Relaxed point defects in Nb6SiSb (Pm-3)

Each is one defect in a periodic cell, named by the atoms that it adds and removes. Nearby atoms may have rearranged, and its site needn't be the most stable one. Unless it was free, the lattice is the bulk crystal's, which may come from another functional.

One interstitial O atom (Nb12OSb2Si2), relaxed in r2SCAN with the lattice free:
17
Lattice="0.0674 5.2646 -5.2477 0.0674 5.2646 5.2477 5.2282 -5.1969 0" pbc="T T T"
Nb 1.318 5.267 -2.796
Nb 3.972 -0.037 -2.741
Sb 2.672 2.611 -2.712
Nb 0.131 2.755 -1.458
Nb 5.307 2.598 -1.404
O 3.949 -2.989 -0.13
Nb 2.64 -1.321 -0.13
Si 5.178 0.056 -0.13
Nb 2.598 1.31 -0.13
Nb 2.701 3.967 -0.13
Nb 2.4 6.474 -0.13
Si 0.233 10.25 -0.13
Nb 5.307 2.598 1.145
Nb 0.131 2.755 1.198
Nb 3.972 -0.037 2.481
Sb 2.672 2.611 2.452
Nb 1.318 5.267 2.537
